Relaxed structures: P6/mmm VB2(10-11) on R-3c AlF3(11-20)

6 cells of VB2(10-11) on 2 of AlF3(11-20), with [11-2-3] along [1-100]; the film is strained by +0.7% and −3.4% in the plane and +0.7% along its normal. The learned potential PET-MAD placed the film on the substrate, for up to three pairs of terminations. DFT then relaxed up to 6 Å on each side of the interface, with the rest of the substrate held and the rest of the film rigid, and the same atoms of each slab alone.

The interface (32 Al, 72 B, 96 F and 36 V atoms), relaxed in r2SCAN+rVV10:
236
Lattice="-4.6015 6.9142 0 -5.3924 -6.9142 0 0 0 44.8" pbc="T T F"
F -7.16 -3.974 6.675
F -6.764 2.94 6.675
F -8.382 0.502 6.854
F -3.385 0.502 6.854
F -7.564 -1.722 7.714
F -2.567 -1.722 7.714
Al -7.66 -3.473 8.154
Al -7.545 0.018 8.19
Al -2.548 0.018 8.19
Al -7.265 3.441 8.154
F -7.348 1.727 8.796
F -2.352 1.727 8.796
F -4.212 -3.158 8.973
F -5.964 -0.304 8.975
F -0.967 -0.304 8.975
F -3.816 3.756 8.973
F -6.623 -3.1 9.533
F -6.228 3.814 9.533
F -8.532 -0.38 9.596
F -3.535 -0.38 9.596
F -5.277 -5.192 10.035
F -4.882 1.722 10.035
Al -5.17 -3.469 10.495
Al -5.02 0.002 10.504
Al -0.023 0.002 10.504
Al -4.775 3.446 10.495
F -5.103 -1.735 10.969
F -4.708 5.179 10.969
F -3.684 -3.794 11.437
F -6.51 0.338 11.436
F -1.513 0.338 11.436
F -3.289 3.12 11.437
F -6.198 -3.804 11.945
F -5.803 3.11 11.945
F -9.002 0.34 11.966
F -4.005 0.34 11.966
F -7.594 -1.728 12.422
F -2.597 -1.728 12.422
Al -2.696 -3.457 12.906
Al -7.495 0 12.906
Al -2.498 0 12.906
Al -2.301 3.457 12.906
F -7.396 1.729 13.391
F -2.4 1.729 13.391
F -4.178 -3.108 13.863
F -6.014 -0.349 13.863
F -1.017 -0.349 13.863
F -3.782 3.806 13.863
F -6.676 -3.108 14.347
F -8.512 -0.349 14.347
F -3.515 -0.349 14.347
F -6.281 3.806 14.347
F -5.294 -5.186 14.819
F -4.898 1.729 14.819
Al -5.195 -3.457 15.304
Al -4.997 0 15.304
Al 0 0 15.304
Al -4.799 3.457 15.304
F -5.096 -1.728 15.788
F -4.7 5.186 15.788
F -3.713 -3.806 16.26
F -6.479 0.349 16.26
F -1.482 0.349 16.26
F -3.317 3.108 16.26
F -6.211 -3.806 16.745
F -8.977 0.349 16.745
F -3.98 0.349 16.745
F -5.816 3.108 16.745
F -7.594 -1.728 17.217
F -2.597 -1.728 17.217
Al -2.696 -3.457 17.701
Al -7.495 0 17.701
Al -2.498 0 17.701
Al -2.301 3.457 17.701
F -7.396 1.729 18.186
F -2.4 1.729 18.186
F -4.178 -3.108 18.658
F -6.014 -0.349 18.658
F -1.017 -0.349 18.658
F -3.782 3.806 18.658
F -6.676 -3.108 19.142
F -8.512 -0.349 19.142
F -3.515 -0.349 19.142
F -6.281 3.806 19.142
F -5.294 -5.186 19.614
F -4.898 1.729 19.614
Al -5.195 -3.457 20.099
Al -4.997 0 20.099
Al 0 0 20.099
Al -4.799 3.457 20.099
F -5.089 -1.731 20.585
F -4.706 5.18 20.582
F -3.671 -3.806 21.014
F -1.516 0.341 21.049
F -3.289 3.118 21.02
F -6.476 0.336 21.059
F -6.198 -3.806 21.557
F -8.953 0.307 21.561
F -4.034 0.356 21.561
F -5.775 3.102 21.556
F -2.613 -1.727 22.046
F -7.544 -1.729 22.088
Al -7.427 0.007 22.548
Al -2.597 0.007 22.524
Al -7.25 3.445 22.479
Al -2.312 3.445 22.483
F -7.394 1.739 22.966
F -2.44 1.732 22.956
F -4.149 -3.093 23.33
F -1.085 -0.373 23.352
F -3.841 3.756 23.38
F -5.954 -0.225 23.525
F -5.3 -5.199 23.98
F -6.757 -3.185 24
F -8.481 -0.333 24
F -6.281 3.68 24.02
F -3.532 -0.211 24.086
Al -5.174 -3.53 24.662
Al -0.046 0.056 24.668
Al -4.701 3.548 24.92
F -4.938 1.775 25.001
F -5.024 -1.885 25.21
Al -5.064 -0.091 25.229
F -4.89 5.298 25.228
F -4.273 -4.158 25.932
F -6.656 -0.136 25.92
F -3.279 3.604 25.861
F -0.866 0.71 25.976
B -4.326 -0.372 27.58
B -6.658 3.071 27.723
B -6.18 -2.671 27.765
B -8.486 0.783 27.823
B -2.584 1.92 27.839
B -4.901 5.391 27.816
V -4.304 -4.043 28.113
V -6.622 -0.573 28.087
V -0.721 0.567 28.142
V -3.028 4 28.11
B -6.577 -4.196 28.187
B -4.77 -1.884 28.151
V -2.487 -1.751 28.16
B -8.879 -0.754 28.151
B -2.968 0.392 28.205
B -7.085 1.569 28.208
V -4.794 1.709 28.166
B -5.275 3.849 28.158
B -3.926 -2.513 29.637
B -8.017 -1.368 29.634
B -6.221 0.935 29.645
B -5.717 -4.818 29.654
B -2.119 -0.215 29.666
B -4.422 3.248 29.659
V -6.194 -2.681 30.007
V -4.398 -0.38 29.967
V -8.495 0.769 30.029
V -2.595 1.926 30.045
V -6.695 3.079 30.006
V -4.891 5.385 30.038
B -4.366 -4 30.336
B -2.567 -1.704 30.337
B -6.669 -0.55 30.325
B -0.77 0.609 30.349
B -4.868 1.756 30.335
B -3.068 4.064 30.334
B -7.555 -3.5 31.645
B -5.753 -1.199 31.632
B -3.961 1.1 31.637
B -8.057 2.259 31.64
B -6.262 4.561 31.642
B -9.855 -0.046 31.65
V -5.728 -4.823 31.983
V -3.933 -2.519 31.985
V -8.026 -1.366 31.986
V -2.136 -0.218 31.988
V -6.236 0.934 31.982
V -4.437 3.242 31.984
B -6.209 -2.684 32.304
B -4.411 -0.38 32.304
B -8.509 0.773 32.304
B -2.614 1.925 32.304
B -6.712 3.078 32.304
B -4.915 5.382 32.304
B -5.3 -3.331 33.613
B -3.503 -1.026 33.613
B -7.601 0.126 33.613
B -1.705 1.278 33.613
B -5.803 2.431 33.613
B -4.006 4.736 33.613
V -7.574 -3.498 33.944
V -5.776 -1.193 33.944
V -9.874 -0.041 33.944
V -3.979 1.112 33.944
V -8.077 2.264 33.944
V -6.279 4.569 33.944
B -5.755 -4.813 34.271
B -3.958 -2.509 34.271
B -8.056 -1.356 34.271
B -2.16 -0.204 34.271
B -6.259 0.949 34.271
B -4.461 3.253 34.271
B -4.851 -5.458 35.582
B -3.053 -3.153 35.582
B -7.151 -2.001 35.582
B -1.256 -0.848 35.582
B -5.354 0.304 35.582
B -3.556 2.609 35.582
V -5.327 -3.32 35.877
V -3.529 -1.015 35.877
V -7.627 0.138 35.877
V -1.732 1.29 35.877
V -5.83 2.442 35.877
V -4.032 4.747 35.877
B -7.593 -3.491 36.251
B -5.796 -1.186 36.251
B -9.894 -0.034 36.251
B -3.998 1.119 36.251
B -8.097 2.271 36.251
B -6.299 4.576 36.251
B -6.745 -4.096 37.748
B -4.948 -1.791 37.748
B -9.046 -0.638 37.748
B -3.15 0.514 37.748
B -7.249 1.666 37.748
B -5.451 3.971 37.748
V -4.924 -5.403 37.755
V -3.127 -3.098 37.755
V -7.225 -1.946 37.755
V -1.329 -0.794 37.755
V -5.428 0.359 37.755
V -3.63 2.663 37.755
B -5.336 -3.326 38.199
B -3.538 -1.021 38.199
B -7.637 0.131 38.199
B -1.741 1.284 38.199
B -5.839 2.436 38.199
B -4.042 4.741 38.199

The strained slab of P6/mmm VB2(10-11) alone (72 B and 36 V atoms), relaxed in r2SCAN+rVV10:
108
Lattice="-4.6015 6.9142 0 -5.3924 -6.9142 0 0 0 24" pbc="T T F"
B -6.149 -2.728 6.768
B -4.351 -0.423 6.768
B -8.45 0.73 6.768
B -2.554 1.882 6.768
B -6.652 3.034 6.768
B -4.855 5.339 6.768
B -6.536 -4.262 7.17
V -4.267 -4.102 7.195
B -4.738 -1.958 7.17
V -2.47 -1.797 7.195
B -8.836 -0.805 7.17
V -6.568 -0.645 7.195
B -2.941 0.347 7.17
V -0.672 0.508 7.195
B -7.039 1.499 7.17
V -4.771 1.66 7.195
B -5.241 3.804 7.17
V -2.973 3.965 7.195
B -5.703 -4.861 8.69
B -3.905 -2.556 8.69
B -8.004 -1.404 8.69
B -2.108 -0.251 8.69
B -6.206 0.901 8.69
B -4.409 3.206 8.69
V -6.165 -2.731 9.059
V -4.367 -0.426 9.059
V -8.466 0.726 9.059
V -2.57 1.878 9.059
V -6.668 3.031 9.059
V -4.871 5.335 9.059
B -4.342 -4.049 9.373
B -2.545 -1.744 9.373
B -6.643 -0.592 9.373
B -0.747 0.561 9.373
B -4.846 1.713 9.373
B -3.048 4.018 9.373
B -7.533 -3.549 10.679
B -5.736 -1.244 10.679
B -9.834 -0.092 10.679
B -3.938 1.061 10.679
B -8.037 2.213 10.679
B -6.239 4.518 10.679
V -5.709 -4.869 11.023
V -3.912 -2.565 11.023
V -8.01 -1.412 11.023
V -2.114 -0.26 11.023
V -6.212 0.892 11.023
V -4.415 3.197 11.023
B -6.188 -2.728 11.341
B -4.39 -0.424 11.341
B -8.488 0.729 11.341
B -2.593 1.881 11.341
B -6.691 3.033 11.341
B -4.893 5.338 11.341
B -5.279 -3.375 12.651
B -3.482 -1.07 12.651
B -7.58 0.082 12.651
B -1.684 1.234 12.651
B -5.782 2.387 12.651
B -3.985 4.691 12.651
V -7.553 -3.542 12.982
V -5.755 -1.237 12.982
V -9.853 -0.085 12.982
V -3.958 1.067 12.982
V -8.056 2.22 12.982
V -6.258 4.524 12.982
B -5.734 -4.857 13.309
B -3.937 -2.553 13.309
B -8.035 -1.4 13.309
B -2.139 -0.248 13.309
B -6.238 0.904 13.309
B -4.44 3.209 13.309
B -4.83 -5.502 14.62
B -3.032 -3.197 14.62
B -7.13 -2.045 14.62
B -1.235 -0.892 14.62
B -5.333 0.26 14.62
B -3.535 2.565 14.62
V -5.305 -3.364 14.915
V -3.508 -1.059 14.915
V -7.606 0.093 14.915
V -1.711 1.246 14.915
V -5.809 2.398 14.915
V -4.011 4.703 14.915
B -7.572 -3.535 15.289
B -5.775 -1.23 15.289
B -9.873 -0.078 15.289
B -3.977 1.074 15.289
B -8.075 2.227 15.289
B -6.278 4.531 15.289
V -4.903 -5.447 16.793
B -6.724 -4.14 16.786
V -3.106 -3.142 16.793
V -7.204 -1.99 16.793
B -4.927 -1.835 16.786
V -1.308 -0.838 16.793
B -9.025 -0.683 16.786
V -5.406 0.315 16.793
B -3.129 0.47 16.786
B -7.228 1.622 16.786
V -3.609 2.619 16.793
B -5.43 3.927 16.786
B -5.315 -3.37 17.237
B -3.517 -1.066 17.237
B -7.616 0.087 17.237
B -1.72 1.239 17.237
B -5.818 2.392 17.237
B -4.021 4.696 17.237
